Relaxed structures from a DFT study of the reaction SiH2Cl2(g) → SiHCl2* + H* (dissociative adsorption) at two top atoms that surface each other across a trough (bare Si and bare Si) on otherwise H-covered Si(110)

They can include metastable forms and reference structures, such as a clean host or a free molecule. Learned potentials proposed many of the starting structures, and made any amorphous part.

A slab (Cl2H24Si61), relaxed in r2SCAN+rVV10 with the first 24 atoms held:
87
Lattice="11.5311 0 0 0 10.8716 0 0 0 27.5" pbc="T T F"
H 0 0.499 6
H 3.844 0.499 6
H 7.687 0.499 6
H 1.922 3.578 6
H 5.766 3.578 6
H 9.609 3.578 6
H 0 5.934 6
H 3.844 5.934 6
H 7.687 5.934 6
H 1.922 9.014 6
H 5.766 9.014 6
H 9.609 9.014 6
Si 0 1.359 7.217
Si 3.844 1.359 7.217
Si 7.687 1.359 7.217
Si 1.922 2.718 7.217
Si 5.766 2.718 7.217
Si 9.609 2.718 7.217
Si 0 6.795 7.217
Si 3.844 6.795 7.217
Si 7.687 6.795 7.217
Si 1.922 8.154 7.217
Si 5.766 8.154 7.217
Si 9.609 8.154 7.217
Si 3.847 0.003 9.13
Si 7.684 0.003 9.13
Si 1.923 4.079 9.126
Si 5.765 4.071 9.147
Si 9.608 4.079 9.125
Si 0 5.433 9.126
Si 3.846 5.432 9.128
Si 7.685 5.432 9.128
Si 1.924 9.514 9.13
Si 5.765 9.514 9.129
Si 9.607 9.514 9.13
Si 0 10.87 9.128
Si 0 1.364 11.04
Si 3.843 1.365 11.049
Si 7.687 1.366 11.048
Si 1.922 2.722 11.043
Si 9.609 2.722 11.042
Si 0 6.79 11.043
Si 3.847 6.789 11.046
Si 7.684 6.789 11.046
Si 1.922 8.144 11.042
Si 9.608 8.145 11.042
Si 5.765 8.151 11.044
Si 5.765 2.727 11.093
Si 0 10.867 12.948
Si 3.835 10.86 12.949
Si 7.695 10.86 12.949
Si 1.92 4.078 12.963
Si 5.765 4.101 13.034
Si 9.611 4.077 12.963
Si -0.001 5.439 12.968
Si 3.835 5.448 12.981
Si 7.695 5.447 12.98
Si 1.915 9.504 12.956
Si 5.765 9.515 12.957
Si 9.616 9.505 12.955
Si 3.827 1.342 14.861
Si 7.703 1.342 14.86
Si -0.001 1.351 14.858
Si 1.913 2.703 14.864
Si 5.765 2.672 14.927
Si 9.617 2.702 14.863
Si -0.001 6.805 14.88
Si 3.839 6.829 14.878
Si 7.692 6.83 14.876
Si 1.913 8.158 14.878
Si 5.765 8.164 14.873
Si 9.618 8.159 14.877
H 3.812 0.469 16.075
H 7.716 0.468 16.074
H 11.53 0.481 16.073
H 1.886 3.578 16.071
H 9.641 3.577 16.071
H -0.001 5.932 16.093
H 3.845 5.954 16.085
H 7.688 5.954 16.083
H 1.906 9.042 16.084
H 5.767 9.046 16.079
H 9.626 9.043 16.082
Si 5.765 3.06 17.243
H 5.765 1.686 17.797
Cl 4.105 3.977 18.034
Cl 7.422 3.979 18.036

A slab (Cl2H24Si61), relaxed in r2SCAN+rVV10 with the first 24 atoms held:
87
Lattice="11.5311 0 0 0 10.8716 0 0 0 27.5" pbc="T T F"
H 0 0.499 6
H 3.844 0.499 6
H 7.687 0.499 6
H 1.922 3.578 6
H 5.766 3.578 6
H 9.609 3.578 6
H 0 5.934 6
H 3.844 5.934 6
H 7.687 5.934 6
H 1.922 9.014 6
H 5.766 9.014 6
H 9.609 9.014 6
Si 0 1.359 7.217
Si 3.844 1.359 7.217
Si 7.687 1.359 7.217
Si 1.922 2.718 7.217
Si 5.766 2.718 7.217
Si 9.609 2.718 7.217
Si 0 6.795 7.217
Si 3.844 6.795 7.217
Si 7.687 6.795 7.217
Si 1.922 8.154 7.217
Si 5.766 8.154 7.217
Si 9.609 8.154 7.217
Si 0 -0.001 9.13
Si 3.844 0 9.134
Si 7.687 0.001 9.133
Si 1.923 4.076 9.131
Si 5.765 4.078 9.125
Si 9.608 4.08 9.129
Si 0.001 5.433 9.129
Si 3.844 5.433 9.125
Si 7.686 5.436 9.129
Si 1.923 9.513 9.132
Si 5.765 9.513 9.134
Si 9.609 9.514 9.13
Si 11.529 1.363 11.045
Si 5.765 2.721 11.044
Si 9.609 2.722 11.048
Si 0 6.79 11.048
Si 3.844 6.792 11.044
Si 7.687 6.794 11.048
Si 1.922 8.148 11.049
Si 9.61 8.149 11.044
Si 3.845 1.359 11.057
Si 7.688 1.364 11.051
Si 1.923 2.717 11.051
Si 5.765 8.154 11.058
Si 7.696 0.002 12.968
Si 11.525 0 12.959
Si 1.919 4.073 12.975
Si 5.77 4.08 12.97
Si 9.609 4.075 12.971
Si 0 5.435 12.971
Si 3.842 5.429 12.969
Si 7.69 5.439 12.968
Si 1.915 9.516 12.962
Si 5.771 9.518 12.979
Si 9.61 9.506 12.963
Si 3.842 10.87 12.979
Si 5.775 2.674 14.826
Si 3.84 6.864 14.803
Si 3.846 1.371 14.897
Si 7.696 1.366 14.889
Si 11.526 1.356 14.875
Si 1.914 2.701 14.883
Si 9.613 2.711 14.884
Si 7.692 6.794 14.885
Si 11.526 6.801 14.883
Si 5.776 8.144 14.898
Si 9.607 8.146 14.879
Si 1.908 8.153 14.883
H 3.857 0.493 16.106
H 7.682 0.491 16.101
H 11.527 0.48 16.086
H 1.877 3.575 16.097
H 9.623 3.584 16.097
H 7.703 5.908 16.087
H 11.529 5.928 16.097
H 1.924 9.027 16.095
H 5.758 9.014 16.113
H 9.608 9.023 16.089
H 4.178 4.561 16.58
Si 4.267 4.579 18.051
Cl 5.628 6.007 18.579
Cl 4.889 2.735 18.673
H 2.982 4.89 18.703
